Relaxed surfaces of BeZnTe2 (I-42d)

Miller indices refer to the conventional cell with roughly a = 5.9 Å, c = 11.7 Å. A slab's termination, or an adsorbate's site, needn't be the most stable one. Unless it was free, the lattice is the bulk crystal's, which may come from another functional.

A (110) slab with N2 added as an adsorbate (Be6N2Te12Zn6), relaxed in r2SCAN+rVV10 with the first 12 atoms held:
26
Lattice="7.1476 0 0 -2.3239 6.7592 0 0 0 24.8561" pbc="T T F"
Te 0.096 2.624 5.685
Te 2.301 5.853 5.922
Zn 6.88 0.208 6.485
Be 2.125 3.545 6.49
Zn -1.052 3.309 7.948
Te 3.613 2.411 7.958
Be 1.321 6.71 7.994
Te -0.994 5.928 8.221
Te 2.559 5.967 10.01
Te 0.026 2.4 10.199
Zn 2.485 3.341 10.166
Be -2.251 6.704 10.186
Be -1.086 3.323 12.173
Te -1.136 5.777 12.152
Zn 1.314 6.727 12.186
Te 3.725 2.587 12.344
Te 0.171 2.549 14.144
Be 2.494 3.332 14.356
Te 2.445 5.796 14.375
Zn -2.215 6.681 14.395
Zn 5.73 3.602 15.883
Be 3.498 0.065 16.182
Te 3.47 2.5 16.431
Te -1.075 6.022 16.659
N 2.064 6.312 17.578
N 2.621 5.985 18.466

A (110) slab with N2 added as an adsorbate (Be6N2Te12Zn6), relaxed in r2SCAN+rVV10 with the first 12 atoms held:
26
Lattice="7.1476 0 0 -2.3239 6.7592 0 0 0 24.8561" pbc="T T F"
Te 0.096 2.624 5.685
Te 2.301 5.853 5.922
Zn 6.88 0.208 6.485
Be 2.125 3.545 6.49
Zn -1.052 3.309 7.948
Te 3.613 2.411 7.958
Be 1.321 6.71 7.994
Te -0.994 5.928 8.221
Te 2.559 5.967 10.01
Te 0.026 2.4 10.199
Zn 2.485 3.341 10.166
Be -2.251 6.704 10.186
Be -1.087 3.327 12.17
Te -1.135 5.781 12.156
Zn 1.323 6.721 12.19
Te 3.724 2.587 12.346
Te 0.168 2.552 14.13
Be 2.483 3.331 14.357
Te 2.455 5.792 14.4
Zn -2.212 6.694 14.401
Be 3.288 0.166 15.867
Zn 5.78 3.54 15.953
Te 3.47 2.474 16.428
Te -1.066 6.004 16.661
N -0.239 2.595 18.096
N -0.011 2.408 19.149

A (110) slab with H2O added as an adsorbate (Be6H2OTe12Zn6), relaxed in r2SCAN+rVV10 with the first 12 atoms held:
27
Lattice="7.1476 0 0 -2.3239 6.7592 0 0 0 24.8561" pbc="T T F"
Te 0.096 2.624 5.685
Te 2.301 5.853 5.922
Zn 6.88 0.208 6.485
Be 2.125 3.545 6.49
Zn -1.052 3.309 7.948
Te 3.613 2.411 7.958
Be 1.321 6.71 7.994
Te -0.994 5.928 8.221
Te 2.559 5.967 10.01
Te 0.026 2.4 10.199
Zn 2.485 3.341 10.166
Be -2.251 6.704 10.186
Be -1.084 3.321 12.179
Te -1.135 5.777 12.153
Zn 1.311 6.73 12.175
Te 3.725 2.586 12.348
Te 0.174 2.549 14.159
Be 2.503 3.342 14.361
Te 2.426 5.807 14.357
Zn -2.222 6.671 14.392
Zn 5.726 3.613 15.889
Be 3.591 0.015 16.324
Te 3.482 2.496 16.454
Te -1.068 6.025 16.679
H 3.166 6.454 17.524
H 2.257 5.208 17.602
O 2.23 6.182 17.581

A (110) slab with H2O added as an adsorbate (Be6H2OTe12Zn6), relaxed in r2SCAN+rVV10 with the first 12 atoms held:
27
Lattice="7.1476 0 0 -2.3239 6.7592 0 0 0 24.8561" pbc="T T F"
Te 0.096 2.624 5.685
Te 2.301 5.853 5.922
Zn 6.88 0.208 6.485
Be 2.125 3.545 6.49
Zn -1.052 3.309 7.948
Te 3.613 2.411 7.958
Be 1.321 6.71 7.994
Te -0.994 5.928 8.221
Te 2.559 5.967 10.01
Te 0.026 2.4 10.199
Zn 2.485 3.341 10.166
Be -2.251 6.704 10.186
Be -1.09 3.325 12.169
Te -1.133 5.776 12.15
Zn 1.325 6.719 12.193
Te 3.725 2.585 12.345
Te 0.155 2.554 14.124
Be 2.48 3.323 14.345
Te 2.453 5.789 14.41
Zn -2.205 6.689 14.386
Be 3.275 0.158 15.88
Zn 5.91 3.392 16.169
Te 3.471 2.465 16.425
Te -1.067 5.96 16.651
H -0.025 1.513 17.586
H 0.86 2.76 17.615
O -0.071 2.483 17.682
